Relaxed structures from a DFT study of Pt on Al's site in GaAl7N8 (Cm)

They can include metastable forms and reference structures, such as a clean host or a free molecule. Learned potentials proposed many of the starting structures, and made any amorphous part.

A periodic cell (Al27Ga4N32Pt, atomic moments summing to 2.4 μB), relaxed in r2SCAN:
64
Lattice="-5.0094 -6.2314 -5.3961 5.0094 -6.2314 5.3961 -5.0098 -6.2314 5.3975" pbc="T T T"
Al -5.007 -7.785 -2.698
N -4.375 -9.344 -1.857
Al -2.49 -9.347 -1.813
Al -2.517 -6.253 -1.769
N -4.419 -6.228 -1.794
N -6.899 -9.19 -0.094
Ga -4.976 -9.332 -0.012
N -1.931 -9.333 -0.013
Al -0.032 -9.318 -0.019
Al -5.001 -6.228 0.012
N -1.952 -6.24 0.026
Ga -0.004 -6.23 0
N -1.895 -3.104 0.029
Pt -7.539 -10.932 0.93
N -4.397 -10.933 0.922
Al -2.489 -10.898 0.906
N 0.37 -10.873 0.916
Al -2.506 -7.795 0.909
N 0.615 -7.824 0.918
N -4.389 -7.749 0.93
Al -2.498 -4.669 0.905
N 0.613 -4.643 0.921
N 0.616 -1.584 0.919
N -6.905 -14.013 2.704
Al -5.005 -14.012 2.699
N -1.89 -14.007 2.688
Al -4.956 -10.905 2.725
N -1.928 -10.9 2.72
Al -0.036 -10.902 2.734
Al -5.004 -7.79 2.701
N -1.89 -7.81 2.686
Al 0.003 -7.796 2.697
N -1.898 -4.669 2.702
Al 0.002 -4.67 2.698
N -6.827 -10.905 2.914
N -4.42 -15.574 3.593
Al -2.519 -15.564 3.556
N -4.37 -12.476 3.569
Al -2.484 -12.468 3.609
N -4.402 -9.331 3.608
Al -2.509 -9.34 3.604
N 0.626 -9.348 3.564
Al 2.518 -9.319 3.633
N -4.385 -6.231 3.557
Al -2.492 -6.246 3.558
N 0.604 -6.231 3.574
Al 2.497 -6.227 3.581
N -1.823 -6.402 5.295
N -1.894 -12.444 5.407
N -1.951 -9.367 5.402
Al -5.002 -9.347 5.403
Ga -0.004 -9.347 5.405
Ga 4.967 -6.262 5.373
Al 0.054 -6.245 5.385
N 3.02 -6.237 5.382
Al -2.507 -13.985 6.312
Al -2.505 -10.909 6.306
N 0.62 -10.934 6.323
Al -2.505 -7.816 6.309
N 0.625 -7.767 6.325
Al 2.507 -7.787 6.306
N -1.895 -14.015 8.101
N -1.892 -10.907 8.097
Al 0.004 -10.905 8.099

A periodic cell (Al27Ga4N32Pt, charge +2, atomic moments summing to 0.8 μB), relaxed in r2SCAN:
64
Lattice="-5.0094 -6.2314 -5.3961 5.0094 -6.2314 5.3961 -5.0098 -6.2314 5.3975" pbc="T T T"
Al -5.016 -7.792 -2.696
N -4.372 -9.347 -1.853
Al -2.476 -9.358 -1.812
N -4.43 -6.24 -1.789
Al -2.552 -6.299 -1.734
N -6.945 -9.269 -0.101
N -1.963 -12.449 -0.002
N -1.902 -9.36 0.004
Ga -4.955 -9.31 -0.038
Al -5.006 -6.228 0.017
N -1.953 -6.245 0.024
Ga -0.005 -6.226 0.005
N -1.899 -3.103 0.027
Al 0.005 -3.118 0.009
N -4.483 -10.93 0.931
Al -2.523 -10.9 0.91
N 0.626 -10.874 0.935
N -4.394 -7.761 0.924
Al -2.496 -7.803 0.915
N 0.606 -7.822 0.924
Al -2.504 -4.671 0.897
N 0.611 -4.642 0.918
N 0.606 -1.581 0.923
Pt -7.371 -10.907 0.963
N -6.912 -14.007 2.702
Al -5.011 -14.007 2.697
N -1.898 -14.018 2.699
N -1.902 -10.901 2.695
Al -5.011 -7.797 2.699
N -1.898 -7.799 2.701
Al -0.004 -7.79 2.701
N -1.898 -4.669 2.688
Al 0.005 -4.672 2.692
Al -4.944 -10.905 2.763
Al -0.01 -10.903 2.764
N -6.886 -10.914 2.898
Al -2.551 -15.579 3.5
N -4.4 -6.229 3.547
Al -2.524 -6.229 3.507
N -4.433 -15.577 3.582
N -4.376 -12.472 3.571
Al -2.483 -12.47 3.601
N -4.41 -9.337 3.607
Al -2.507 -9.339 3.598
N 0.614 -9.339 3.57
N 0.605 -6.231 3.581
Al 2.507 -6.219 3.578
Al 2.484 -9.281 3.666
N -1.877 -6.307 5.307
Al -5.01 -15.536 5.367
N -1.899 -12.462 5.399
N -1.952 -9.348 5.393
Ga -0.006 -9.35 5.41
Ga -5.027 -6.271 5.363
Al 0.073 -6.257 5.366
Al -2.535 -13.964 6.328
Al -2.513 -10.908 6.303
N 0.616 -10.934 6.316
Al -2.533 -7.838 6.33
N 0.616 -7.756 6.318
Al 2.51 -7.782 6.31
N -1.902 -14.027 8.097
N -1.9 -10.908 8.087
Al -0.012 -10.905 8.083

A periodic cell (Al27Ga4N32Pt, charge +1), relaxed in r2SCAN:
64
Lattice="-5.0094 -6.2314 -5.3961 5.0094 -6.2314 5.3961 -5.0098 -6.2314 5.3975" pbc="T T T"
Al -5.045 -7.889 -2.705
N -4.38 -9.393 -1.835
Al -2.493 -9.36 -1.812
Al -2.472 -6.306 -1.764
Al -2.456 -3.075 -1.798
N -4.402 -6.499 -1.633
N -6.91 -12.452 0.003
Ga -0.017 -12.449 -0.008
N -6.947 -9.327 -0.009
Ga -4.998 -9.338 0
N -1.919 -9.329 -0.003
N -1.944 -6.229 0.014
N -1.901 -3.109 -0.002
N 0.636 -10.764 0.782
Al -7.485 -10.882 0.863
N -4.394 -10.934 0.936
Al -2.494 -10.896 0.878
Al -2.518 -7.786 0.912
N 0.61 -7.778 0.895
Al -2.505 -4.666 0.902
N 0.612 -4.623 0.922
N 0.61 -1.568 0.927
N -4.396 -7.78 0.969
Al -0.029 -7.719 2.644
N -6.894 -14.034 2.691
Al -4.997 -14.018 2.673
N -1.914 -14.042 2.693
N -7.005 -10.928 2.711
Al -5.028 -10.912 2.702
N -1.897 -10.94 2.719
Al -4.997 -7.789 2.727
N -1.91 -7.786 2.7
N -1.903 -4.671 2.696
Al -0.006 -4.682 2.696
Pt 0.192 -11.048 2.777
N -4.391 -12.458 3.544
N 0.653 -9.194 3.527
N -4.419 -15.561 3.572
Al -2.521 -15.587 3.59
Al -2.494 -12.508 3.619
N -4.416 -9.363 3.601
Al -2.503 -9.328 3.605
N -4.382 -6.217 3.563
Al -2.492 -6.222 3.596
N 0.595 -6.222 3.591
Al 2.5 -6.222 3.583
Al -5.038 -15.485 5.348
N -1.92 -12.463 5.415
Ga -5.004 -12.427 5.387
Al -5 -9.338 5.403
N -1.956 -9.341 5.393
Ga -0.015 -9.343 5.386
Al 0.011 -6.224 5.387
N 3.053 -6.225 5.391
Al -0.037 -12.501 5.493
Al -2.51 -14.015 6.308
Al -2.508 -10.9 6.305
N 0.609 -10.934 6.302
Al -2.501 -7.777 6.299
N 0.614 -7.754 6.293
Al 2.502 -7.787 6.293
N -1.881 -14.006 8.096
N -1.89 -10.909 8.091
Al 0.003 -10.894 8.094

A periodic cell (Al27Ga4N32Pt, charge +1, atomic moments summing to 1.6 μB), relaxed in r2SCAN:
64
Lattice="-5.0094 -6.2314 -5.3961 5.0094 -6.2314 5.3961 -5.0098 -6.2314 5.3975" pbc="T T T"
Al -5.029 -7.856 -2.716
N -4.377 -9.369 -1.838
Al -2.486 -9.354 -1.812
Al -2.476 -6.275 -1.781
Al -2.45 -3.076 -1.778
N -4.389 -6.413 -1.702
N -6.955 -9.34 -0.009
Ga -5.005 -9.342 -0.009
N -1.906 -9.341 -0.003
N -1.947 -6.233 0.008
Ga 0.002 -6.222 0.006
N -1.89 -3.113 0.012
N 0.649 -10.874 0.726
Al -7.478 -10.908 0.86
N -4.402 -10.932 0.931
Al -2.511 -10.901 0.859
N -4.392 -7.776 0.935
Al -2.508 -7.793 0.906
N 0.613 -7.818 0.917
Al -2.501 -4.669 0.905
N 0.614 -4.642 0.925
N 0.614 -1.586 0.918
N -6.897 -14.024 2.697
Al -5 -14.012 2.695
N -1.903 -14.03 2.698
N -6.988 -10.91 2.704
Al -5.029 -10.909 2.703
N -1.947 -10.909 2.707
Pt 0.087 -10.915 2.734
Al -5 -7.793 2.699
N -1.901 -7.791 2.698
Al -0.018 -7.726 2.679
N -1.899 -4.67 2.697
Al -0.003 -4.67 2.698
N -4.378 -6.239 3.537
N -4.414 -15.567 3.573
Al -2.515 -15.586 3.587
N -4.392 -12.454 3.562
Al -2.501 -12.506 3.623
N -4.425 -9.358 3.598
Al -2.524 -9.309 3.617
Al -2.488 -6.226 3.59
N 0.598 -6.208 3.594
Al 2.498 -6.224 3.58
N 0.661 -9.166 3.655
Ga -5.033 -6.273 5.35
Al -5.023 -15.534 5.354
N -1.909 -12.465 5.409
Al -4.996 -9.354 5.406
N -1.964 -9.345 5.403
N -1.89 -6.237 5.391
Al 0.015 -6.231 5.392
N 3.047 -6.235 5.387
Al -0.017 -12.48 5.46
Ga -0.026 -9.327 5.453
Al -2.503 -14.025 6.306
Al -2.508 -10.908 6.309
N 0.613 -10.933 6.31
Al -2.502 -7.777 6.304
Al 2.502 -7.791 6.301
N 0.618 -7.739 6.329
N -1.886 -14.01 8.094
N -1.888 -10.909 8.094
Al 0.008 -10.906 8.097

A periodic cell (Al27Ga4N32Pt, charge +3), relaxed in r2SCAN:
64
Lattice="-5.0094 -6.2314 -5.3961 5.0094 -6.2314 5.3961 -5.0098 -6.2314 5.3975" pbc="T T T"
Al -5.057 -7.886 -2.744
Al -7.528 -9.373 -1.81
N -4.384 -9.356 -1.832
Al -2.489 -9.363 -1.818
N -4.397 -6.309 -1.772
Al -2.415 -6.271 -1.794
Al -2.384 -3.098 -1.786
N -6.974 -9.354 -0.007
Ga -5.017 -9.353 -0.005
N -1.913 -9.351 -0.006
N -1.957 -6.243 -0.001
Ga -0.001 -6.223 -0.001
N -1.9 -3.125 0.007
Al -2.531 -10.908 0.824
Al -7.417 -10.922 0.877
N -4.406 -10.946 0.922
N 0.628 -10.89 0.855
N -4.402 -7.774 0.914
Al -2.517 -7.799 0.897
N 0.604 -7.828 0.916
Al -2.501 -4.681 0.907
N 0.604 -4.653 0.925
N 0.608 -1.596 0.914
Al -0.048 -7.71 2.65
N -6.902 -14.034 2.692
Al -5.002 -14.03 2.693
N -1.913 -14.041 2.693
N -6.951 -10.919 2.701
Al -5.012 -10.919 2.695
N -1.902 -10.916 2.692
Pt 0.106 -10.895 2.711
Al -5.004 -7.796 2.691
N -1.914 -7.799 2.693
N -1.901 -4.679 2.696
Al -0.011 -4.68 2.696
N -4.419 -15.592 3.59
N -4.389 -12.467 3.552
Al -2.515 -12.538 3.63
N -4.428 -9.363 3.589
Al -2.544 -9.294 3.622
N 0.649 -9.279 3.598
N -4.385 -6.237 3.553
Al -2.491 -6.226 3.59
N 0.591 -6.239 3.597
Al 2.492 -6.236 3.572
Al -5.051 -15.508 5.344
Ga -5.065 -6.329 5.332
N -1.914 -12.474 5.401
Al -5.001 -9.373 5.401
N -1.972 -9.358 5.396
N -1.905 -6.247 5.392
Al 0.002 -6.247 5.391
N 3.04 -6.246 5.385
Al -0.041 -12.476 5.486
Ga -0.057 -9.35 5.494
Al -2.512 -14.034 6.303
Al -2.522 -10.922 6.309
N 0.608 -10.941 6.313
Al -2.509 -7.789 6.302
N 0.611 -7.765 6.31
Al 2.496 -7.807 6.293
N -1.895 -14.021 8.09
N -1.902 -10.919 8.091
Al -0.01 -10.915 8.102

A periodic cell (Al27Ga4N32Pt, charge -1, atomic moments summing to 1.6 μB), relaxed in r2SCAN:
64
Lattice="-5.0094 -6.2314 -5.3961 5.0094 -6.2314 5.3961 -5.0098 -6.2314 5.3975" pbc="T T T"
Al -4.993 -7.774 -2.693
N -4.372 -9.353 -1.854
Al -7.516 -9.352 -1.802
Al -2.481 -9.343 -1.812
Al -2.454 -6.222 -1.806
Al -2.412 -3.123 -1.8
N -4.301 -6.35 -1.727
Ga -10.002 -12.451 0.003
N -1.895 -9.352 -0.006
N -6.943 -9.328 -0.012
Ga -5.009 -9.326 -0.024
Al -4.988 -6.23 -0.005
N -1.94 -6.23 0.024
Ga -0.007 -6.238 0.02
N -1.882 -3.114 0.032
Al 0.005 -3.105 0.025
Al -7.436 -10.908 0.914
N -4.449 -10.935 0.86
Al -2.562 -10.903 0.86
N -4.381 -7.765 0.932
Al -2.494 -7.797 0.908
N 0.623 -7.824 0.924
Al -2.499 -4.669 0.909
N 0.629 -4.641 0.921
N 0.623 -1.581 0.926
N -6.892 -14.03 2.69
Al -5.011 -14.036 2.699
N -1.893 -14.024 2.708
N -6.831 -10.91 2.705
Al -4.906 -10.91 2.703
N -2.409 -10.904 2.706
Pt -0.337 -10.892 2.686
Al -5.006 -7.77 2.699
N -1.89 -7.797 2.707
Al 0.019 -7.807 2.701
N -1.887 -4.671 2.704
Al 0.012 -4.671 2.697
N -4.37 -6.228 3.543
N -4.407 -15.584 3.583
N -4.435 -12.515 3.594
Al -2.547 -12.501 3.621
N -4.47 -9.299 3.63
Al -2.574 -9.309 3.618
N 0.756 -9.23 3.628
Al -2.479 -6.23 3.598
N 0.603 -6.225 3.581
Al 2.504 -6.237 3.582
Al -4.984 -15.586 5.4
N -1.897 -12.468 5.402
N -1.95 -9.342 5.396
Ga 0.016 -9.348 5.378
N -1.882 -6.252 5.389
Al 0.007 -6.248 5.378
N 3.06 -6.229 5.386
N -4.266 -17.107 6.179
Al -2.495 -14.023 6.306
Al -2.49 -10.908 6.295
N 0.618 -10.934 6.32
Al -2.495 -7.783 6.306
Al 2.513 -7.787 6.306
N 0.626 -7.749 6.328
N -1.876 -14.001 8.086
N -1.888 -10.91 8.093
Al 0.012 -10.908 8.097

A periodic cell (Al27Ga4N32Pt, charge -3), relaxed in r2SCAN:
64
Lattice="-5.0094 -6.2314 -5.3961 5.0094 -6.2314 5.3961 -5.0098 -6.2314 5.3975" pbc="T T T"
Al -5.003 -7.733 -2.699
N -4.389 -9.361 -1.898
Al -2.507 -9.326 -1.848
Al -2.502 -6.219 -1.807
Al -2.461 -3.127 -1.804
N -4.304 -6.421 -1.665
N -1.951 -9.305 -0.069
N -6.874 -9.309 -0.03
Ga -4.944 -9.322 -0.042
Al -4.982 -6.24 -0.004
N -1.935 -6.218 0.025
Ga -0.006 -6.243 0.014
N -1.881 -3.127 0.032
Al 0.004 -3.1 0.022
Ga -0.029 -12.416 0.089
Al -0.018 -9.389 0.067
Al -7.325 -10.909 0.891
N -4.393 -10.934 0.858
Al -2.43 -10.903 0.916
Al -2.509 -7.788 0.897
N 0.629 -7.819 0.915
Al -2.511 -4.67 0.91
N 0.627 -4.641 0.909
N 0.636 -1.592 0.918
N -4.383 -7.765 0.96
Pt -0.373 -10.908 2.217
N -6.892 -14.013 2.671
Al -5.016 -14.033 2.704
N -1.908 -14.035 2.698
N -6.801 -10.91 2.711
Al -4.842 -10.909 2.707
Al -5.014 -7.77 2.714
N -1.909 -7.781 2.701
Al 0.003 -7.849 2.695
N -1.909 -4.668 2.705
Al -0.008 -4.672 2.681
N -2.427 -10.895 2.799
Al 2.477 -6.251 3.545
N 0.585 -6.218 3.537
N -4.429 -15.57 3.589
Al -2.526 -15.58 3.607
N -4.426 -12.526 3.601
Al -2.518 -12.495 3.62
N -4.466 -9.287 3.641
Al -2.554 -9.305 3.623
N -4.392 -6.236 3.558
Al -2.502 -6.226 3.61
N 0.744 -9.174 3.677
N 2.995 -6.272 5.324
N -1.892 -12.472 5.411
Ga 0.018 -9.353 5.368
N -1.946 -9.337 5.405
N -1.816 -6.27 5.37
Al 0.071 -6.251 5.36
N -4.072 -17.094 5.971
Al -2.489 -14.037 6.293
Al -2.491 -10.907 6.281
N 0.611 -10.938 6.336
Al -2.485 -7.768 6.293
N 0.623 -7.753 6.347
Al 2.497 -7.796 6.294
N -1.88 -14.017 8.066
N -1.898 -10.908 8.077
Al 0.006 -10.909 8.119

A periodic cell (Al27Ga4N32Pt, charge -2, atomic moments summing to 0.8 μB), relaxed in r2SCAN:
64
Lattice="-5.0094 -6.2314 -5.3961 5.0094 -6.2314 5.3961 -5.0098 -6.2314 5.3975" pbc="T T T"
Ga -4.988 -6.204 -5.368
Al -4.99 -7.774 -2.675
N -4.384 -9.383 -1.87
Al -2.499 -9.337 -1.829
Al -2.502 -6.23 -1.802
Al -2.398 -3.129 -1.798
N -4.309 -6.43 -1.677
Al -0.003 -9.36 0.041
N -6.925 -9.322 -0.01
Ga -4.99 -9.324 -0.03
N -1.928 -9.326 -0.035
Al -4.984 -6.245 -0.012
N -1.938 -6.221 0.026
Ga -0.01 -6.24 0.017
N -1.874 -3.113 0.039
Al 0.014 -3.103 0.03
Al -7.412 -10.906 0.917
N -4.433 -10.939 0.852
Al -2.527 -10.886 0.881
Al -2.51 -7.784 0.903
N 0.629 -7.815 0.919
Al -2.504 -4.667 0.909
N 0.63 -4.643 0.919
N 0.626 -1.581 0.932
N -4.389 -7.772 0.958
Pt -0.405 -10.685 2.547
N -6.892 -14.029 2.679
Al -5.016 -14.042 2.7
N -1.897 -14.037 2.709
N -6.814 -10.919 2.711
Al -4.867 -10.92 2.706
N -2.453 -10.943 2.734
Al -0.004 -7.851 2.688
Al -4.999 -7.773 2.716
N -1.916 -7.766 2.705
N -1.896 -4.668 2.704
Al 0.004 -4.69 2.693
N -4.418 -15.582 3.594
Al -2.516 -15.585 3.604
N -4.435 -12.534 3.6
Al -2.537 -12.52 3.632
N -4.458 -9.3 3.641
Al -2.54 -9.319 3.599
N 0.789 -9.208 3.639
N -4.377 -6.225 3.557
Al -2.49 -6.219 3.603
N 0.596 -6.241 3.567
Al 2.497 -6.243 3.58
N -1.898 -12.473 5.413
Ga 0.025 -9.36 5.363
N -1.945 -9.341 5.395
N -1.869 -6.253 5.386
Al 0.021 -6.253 5.369
N 3.059 -6.227 5.383
N -4.219 -17.094 6.139
Al -2.492 -14.025 6.313
Al -2.488 -10.91 6.291
N 0.615 -10.94 6.328
Al -2.491 -7.78 6.301
N 0.629 -7.754 6.33
Al 2.515 -7.784 6.309
N -1.865 -14.005 8.089
N -1.893 -10.912 8.091
Al 0.007 -10.906 8.106

A periodic cell (Al27Ga4N32Pt, atomic moments summing to 2.4 μB), relaxed in r2SCAN:
64
Lattice="-5.0094 -6.2314 -5.3961 5.0094 -6.2314 5.3961 -5.0098 -6.2314 5.3975" pbc="T T T"
Al -5.009 -7.824 -2.703
N -4.375 -9.368 -1.845
Al -2.484 -9.349 -1.811
Al -2.465 -6.248 -1.793
Al -2.433 -3.102 -1.789
N -4.336 -6.405 -1.699
N -6.954 -9.334 -0.009
Ga -5.011 -9.337 -0.016
N -1.902 -9.347 -0.003
Al -5.006 -6.247 0.038
N -1.943 -6.232 0.017
Ga -0.004 -6.229 0.012
N -1.887 -3.114 0.024
Al 0.009 -3.117 0.015
Al -7.463 -10.909 0.891
N -4.431 -10.933 0.902
Al -2.546 -10.9 0.867
N -4.388 -7.777 0.939
Al -2.502 -7.796 0.909
N 0.616 -7.822 0.921
Al -2.5 -4.67 0.908
N 0.622 -4.643 0.923
N 0.619 -1.587 0.921
N -6.894 -14.028 2.692
Al -5.007 -14.019 2.696
N -1.896 -14.02 2.704
N -6.903 -10.91 2.704
Al -4.99 -10.909 2.701
N -2.156 -10.899 2.695
Pt -0.05 -10.914 2.715
Al -5.006 -7.786 2.702
N -1.895 -7.796 2.705
Al -0.001 -7.759 2.693
N -1.896 -4.667 2.701
Al 0.002 -4.672 2.696
N -4.375 -6.236 3.536
N -4.41 -15.571 3.574
Al -2.51 -15.578 3.591
N -4.415 -12.477 3.575
Al -2.528 -12.488 3.613
N -4.45 -9.335 3.611
Al -2.554 -9.319 3.608
Al -2.485 -6.228 3.592
N 0.598 -6.213 3.59
Al 2.499 -6.229 3.582
N 0.707 -9.183 3.655
Al -5.008 -15.555 5.368
N -1.902 -12.465 5.4
N -1.957 -9.344 5.394
Ga -0.007 -9.333 5.425
Ga -5.015 -6.254 5.365
N -1.889 -6.244 5.389
Al 0.009 -6.237 5.388
N 3.053 -6.228 5.388
N -4.322 -17.107 6.133
Al -2.5 -14.021 6.305
Al -2.498 -10.908 6.299
N 0.615 -10.935 6.316
Al -2.498 -7.782 6.302
Al 2.509 -7.786 6.303
N 0.623 -7.741 6.331
N -1.884 -14.005 8.091
N -1.889 -10.908 8.092
Al 0.009 -10.906 8.096

A periodic cell (Al27Ga4N32Pt, charge +2, atomic moments summing to 0.8 μB), relaxed in r2SCAN:
64
Lattice="-5.0094 -6.2314 -5.3961 5.0094 -6.2314 5.3961 -5.0098 -6.2314 5.3975" pbc="T T T"
Al -5.045 -7.881 -2.717
N -4.379 -9.37 -1.83
Al -2.488 -9.356 -1.813
Al -2.448 -6.282 -1.776
Al -2.417 -3.082 -1.79
N -4.401 -6.393 -1.698
N -6.909 -12.46 0
N -6.957 -9.336 -0.007
Ga -5.007 -9.342 -0.001
N -1.913 -9.336 -0.002
N -1.948 -6.231 0.009
N -1.897 -3.111 0.005
N 0.638 -10.821 0.806
Al -7.448 -10.897 0.87
N -4.399 -10.936 0.932
Al -2.513 -10.897 0.851
N -4.396 -7.774 0.942
Al -2.514 -7.788 0.906
N 0.61 -7.801 0.908
Al -2.5 -4.668 0.906
N 0.611 -4.634 0.925
N 0.611 -1.575 0.925
N -6.896 -14.027 2.696
Al -4.998 -14.02 2.687
N -1.909 -14.035 2.697
Pt 0.136 -10.952 2.729
N -6.98 -10.919 2.707
Al -5.018 -10.912 2.702
N -1.902 -10.921 2.706
Al -4.998 -7.789 2.709
N -1.907 -7.79 2.698
Al -0.033 -7.716 2.652
N -1.899 -4.671 2.697
Al -0.005 -4.676 2.698
N -4.416 -15.572 3.583
Al -2.516 -15.591 3.589
N -4.387 -12.458 3.551
Al -2.502 -12.517 3.628
N -4.421 -9.358 3.597
Al -2.524 -9.305 3.616
N 0.656 -9.231 3.57
N -4.38 -6.223 3.557
Al -2.487 -6.221 3.594
N 0.597 -6.227 3.596
Al 2.499 -6.224 3.579
Al -5.041 -15.496 5.348
N -1.915 -12.464 5.411
Ga -5.006 -12.438 5.395
Al -4.998 -9.349 5.406
N -1.962 -9.344 5.397
Ga -0.034 -9.34 5.444
Al 0.009 -6.231 5.391
N 3.049 -6.23 5.39
Al -0.036 -12.486 5.49
Al -2.508 -14.021 6.307
Al -2.513 -10.906 6.309
N 0.611 -10.934 6.306
Al -2.502 -7.776 6.304
N 0.616 -7.754 6.305
Al 2.503 -7.792 6.297
N -1.885 -14.009 8.095
N -1.893 -10.909 8.093
Al -0.001 -10.899 8.098
Ga -0.034 -12.503 10.754

A periodic cell (Al27Ga4N32Pt, charge -1, atomic moments summing to 1.6 μB), relaxed in r2SCAN:
64
Lattice="-5.0094 -6.2314 -5.3961 5.0094 -6.2314 5.3961 -5.0098 -6.2314 5.3975" pbc="T T T"
Al -5.022 -7.747 -2.696
Pt -2.53 -6.459 -1.935
Al -2.505 -9.37 -1.816
N -4.402 -9.318 -1.847
N -4.695 -6.161 -1.773
N -6.924 -12.442 -0.016
Al -5.019 -12.434 -0.012
N -1.964 -12.428 -0.014
Ga -0.015 -12.43 -0.01
N -6.983 -9.311 -0.006
Ga -5.038 -9.312 -0.009
N -1.915 -9.319 -0.012
Al -0.005 -9.315 -0.005
Ga -0.029 -6.192 -0.01
N -1.916 -3.077 0
Al -0.014 -3.092 -0.01
N -1.939 -6.158 0.178
Al -7.53 -10.89 0.909
N -4.408 -10.907 0.899
Al -2.523 -10.872 0.883
N 0.593 -10.845 0.917
Al -2.526 -7.756 0.894
N 0.594 -7.794 0.916
N -4.422 -7.726 0.922
Al -2.534 -4.606 0.924
N 0.604 -4.601 0.92
N 0.588 -1.563 0.905
N -6.759 -14.333 2.469
N -6.871 -10.736 2.635
Al -4.952 -14.024 2.666
N -1.93 -14.007 2.685
Al -5.016 -10.879 2.691
N -1.943 -10.86 2.665
Al -0.04 -10.849 2.691
Al -5.03 -7.763 2.7
N -1.918 -7.769 2.699
Al -0.023 -7.759 2.689
N -1.911 -4.625 2.717
Al -0.018 -4.638 2.69
N -4.385 -12.442 3.546
N 0.604 -9.307 3.546
N -4.404 -15.569 3.608
Al -2.515 -15.549 3.599
Al -2.473 -12.431 3.594
N -4.431 -9.314 3.59
Al -2.541 -9.324 3.56
Al 2.495 -9.316 3.601
N -4.394 -6.206 3.551
Al -2.499 -6.199 3.579
N 0.569 -6.201 3.581
Al 2.472 -6.222 3.588
N -1.979 -9.356 5.331
N -1.948 -12.441 5.42
Al -0.04 -12.417 5.426
Ga -0.036 -9.313 5.38
Al -2.526 -7.789 6.237
Al -2.528 -13.995 6.31
Al -2.522 -10.88 6.301
N 0.583 -10.887 6.33
Al 2.509 -7.757 6.285
N 0.633 -7.725 6.274
N -1.917 -13.985 8.102
N -1.917 -10.936 8.099
Al -0.022 -10.876 8.104

A periodic cell (Al27Ga4N32Pt, charge -2, atomic moments summing to 0.8 μB), relaxed in r2SCAN:
64
Lattice="-5.0094 -6.2314 -5.3961 5.0094 -6.2314 5.3961 -5.0098 -6.2314 5.3975" pbc="T T T"
Al -5.041 -7.838 -2.682
N -4.407 -9.387 -1.836
Al -2.503 -9.357 -1.803
Pt -2.634 -5.773 -1.81
Al -2.533 -3.185 -1.78
N -4.751 -6.312 -1.724
N -6.995 -9.338 -0.056
Ga -5.05 -9.381 -0.002
N -1.921 -9.376 0.012
Al -0.02 -9.362 0.008
Ga -0.05 -6.264 -0.01
N -1.904 -3.113 0.025
Al -0.007 -3.138 0.014
Ga -0.018 -0.026 0.012
N -1.949 -6.303 0.22
N -4.361 -10.968 0.883
Al -7.535 -10.916 0.856
Al -2.49 -10.929 0.904
N 0.584 -10.891 0.922
Al -2.55 -7.851 0.937
N 0.591 -7.854 0.936
Al -2.547 -4.696 0.869
N 0.586 -4.664 0.931
N 0.595 -1.609 0.935
N -4.444 -7.808 0.961
N -6.711 -10.574 2.433
N -6.846 -14.23 2.606
N -1.942 -14.062 2.683
Al -5.044 -14.045 2.701
Al -4.941 -10.913 2.677
N -1.922 -10.915 2.697
Al 0.023 -10.946 2.746
Al -5.06 -7.831 2.734
N -1.93 -7.833 2.728
Al -0.039 -7.807 2.702
N -1.934 -4.684 2.703
Al -0.039 -4.695 2.7
N -4.432 -15.61 3.615
Al -2.548 -15.596 3.569
N -4.371 -12.488 3.561
Al -2.454 -12.492 3.617
N -4.401 -9.359 3.627
Al -2.515 -9.38 3.61
N 0.567 -9.332 3.57
N -4.411 -6.259 3.567
Al -2.514 -6.257 3.58
Al 2.46 -6.256 3.609
N 0.555 -6.25 3.594
N -1.987 -9.389 5.394
Ga -0.045 -9.365 5.41
N -1.923 -6.255 5.38
Al -0.017 -6.254 5.398
N 3.046 -6.257 5.401
N -1.969 -12.489 5.459
Al -0.061 -12.499 5.463
Al -2.534 -14.057 6.335
Al -2.536 -10.927 6.335
Al -2.512 -7.808 6.336
N 0.607 -7.772 6.307
Al 2.486 -7.811 6.3
N 0.562 -10.953 6.35
N -1.943 -14.016 8.136
N -1.933 -10.959 8.129
Al -0.04 -10.923 8.123

A periodic cell (Al27Ga4N32Pt, charge -2, atomic moments summing to 0.8 μB), relaxed in r2SCAN:
64
Lattice="-5.0094 -6.2314 -5.3961 5.0094 -6.2314 5.3961 -5.0098 -6.2314 5.3975" pbc="T T T"
Al -5.026 -7.832 -2.682
Al -7.509 -9.38 -1.811
N -4.393 -9.392 -1.838
Al -2.485 -9.312 -1.794
Al -2.47 -3.163 -1.814
Pt -2.908 -6.437 -1.745
Ga -5.018 -9.372 0.003
N -1.885 -9.371 0.002
N -6.959 -9.349 -0.027
N -1.887 -3.143 -0.001
N -1.815 -6.268 0.164
N -4.37 -10.964 0.895
Al -7.49 -10.919 0.931
Al -2.5 -10.911 0.887
N 0.621 -10.886 0.918
N 0.639 -7.863 0.934
Al -2.502 -7.809 0.88
Al -2.484 -4.712 0.885
N 0.633 -4.647 0.937
N 0.626 -1.615 0.932
N -4.409 -7.79 0.957
N -6.724 -14.205 2.606
N -6.775 -10.726 2.58
N -1.929 -14.093 2.664
Al -4.912 -14.033 2.702
Al -4.975 -10.925 2.699
N -1.945 -10.853 2.662
Al -0.037 -10.873 2.682
Al -5.016 -7.82 2.729
N -1.894 -7.812 2.71
Al 0.002 -7.808 2.694
N -1.892 -4.699 2.706
Al 0.001 -4.702 2.698
N -4.379 -15.616 3.613
N -4.289 -12.474 3.554
Al -2.343 -12.472 3.6
N 0.012 -12.441 3.604
N -4.393 -9.352 3.625
N 0.63 -9.353 3.558
Al -2.515 -9.348 3.597
N -4.377 -6.253 3.569
Al -2.481 -6.255 3.593
N 0.595 -6.254 3.594
Al 2.501 -6.24 3.603
Al -4.992 -15.593 5.396
Ga -4.948 -12.487 5.375
Al -0.032 -12.493 5.442
Al -4.992 -9.373 5.406
N -1.942 -9.377 5.389
Ga 0.003 -9.375 5.394
Ga -4.994 -6.251 5.413
Al 0.01 -6.253 5.398
N 3.074 -6.252 5.401
N -1.895 -6.249 5.395
N -1.947 -12.48 5.48
Al -2.495 -14.053 6.335
N 0.619 -10.961 6.338
Al -2.499 -10.912 6.338
Al -2.474 -7.801 6.331
N 0.648 -7.78 6.285
Al 2.521 -7.824 6.282
N -1.897 -14.008 8.132
N -1.891 -10.927 8.129
Al 0.003 -10.919 8.118
